Relaxed structures: F-43m InP(110) on F-43m LiAlSi(110)

1 cell of InP(110) on 1 of LiAlSi(110), with [1-10] along [1-10]; the film is strained by +0.4% and +0.4% in the plane and −0.2% along its normal. The learned potential PET-MAD placed the film on the substrate, for up to three pairs of terminations. DFT then relaxed up to 6 Å on each side of the interface, with the rest of the substrate held and the rest of the film rigid, and the same atoms of each slab alone.

The interface (11 Al, 11 In, 11 Li, 11 P and 11 Si atoms), relaxed in r2SCAN+rVV10:
55
Lattice="4.1781 0 0 0 5.9088 0 0 0 57.6" pbc="T T F"
Li 0.003 0.161 6.723
Si 2.091 4.47 6.974
Al 0.001 3.345 7.511
Si 0.004 1.431 9.11
Al 2.093 5.857 9.079
Li 2.09 2.922 9.176
Li 0.001 0.005 11.213
Al 0.002 2.965 11.202
Si 2.091 4.444 11.227
Al 2.089 0 13.288
Si 0 1.477 13.288
Li 2.089 2.954 13.288
Li 0 0 15.377
Al 0 2.954 15.377
Si 2.089 4.432 15.377
Al 2.089 0 17.466
Si 0 1.477 17.466
Li 2.089 2.954 17.466
Li 0 0 19.555
Al 0 2.954 19.555
Si 2.089 4.432 19.555
Al 2.089 0 21.644
Si 0 1.477 21.644
Li 2.089 2.954 21.644
Li 4.176 0.009 23.734
Al 4.176 2.963 23.732
Si 2.087 4.435 23.725
Si 4.175 1.48 25.828
Li 2.086 2.948 25.795
Al 2.086 5.902 25.82
Li 4.173 0.003 27.888
Al 4.174 2.987 27.909
Si 2.084 4.392 27.882
P 4.172 1.626 29.909
In 2.083 0.09 29.979
In 4.168 3.087 32.024
P 2.08 4.554 32.068
In 2.078 0.133 34.131
P 4.167 1.601 34.103
In 4.165 3.078 36.193
P 2.077 4.549 36.193
In 2.076 0.123 38.27
P 4.166 1.595 38.27
In 4.165 3.078 40.346
P 2.077 4.549 40.347
In 2.076 0.123 42.423
P 4.166 1.595 42.423
In 4.165 3.078 44.499
P 2.077 4.549 44.5
In 2.081 0.147 46.538
P 4.171 1.627 46.599
P 2.087 4.557 48.63
In 4.176 3.096 48.726
In 2.082 0.541 50.281
P 4.174 1.77 50.935

The strained slab of F-43m InP(110) alone (11 In and 11 P atoms), relaxed in r2SCAN+rVV10:
22
Lattice="4.1781 0 0 0 5.9088 0 0 0 34.56" pbc="T T F"
P 4.157 1.785 6.675
In 2.068 0.554 7.338
In 4.157 3.09 8.884
P 2.068 4.561 8.993
P 4.156 1.633 11.025
In 2.067 0.153 11.079
In 4.152 3.086 13.126
P 2.065 4.558 13.127
In 2.063 0.132 15.203
P 4.154 1.603 15.203
In 4.152 3.086 17.28
P 2.065 4.558 17.28
In 2.063 0.132 19.356
P 4.154 1.603 19.357
In 4.152 3.086 21.433
P 2.065 4.558 21.433
In 2.069 0.155 23.472
P 4.159 1.636 23.533
P 2.075 4.565 25.563
In 4.164 3.104 25.66
In 2.07 0.549 27.214
P 4.162 1.778 27.868
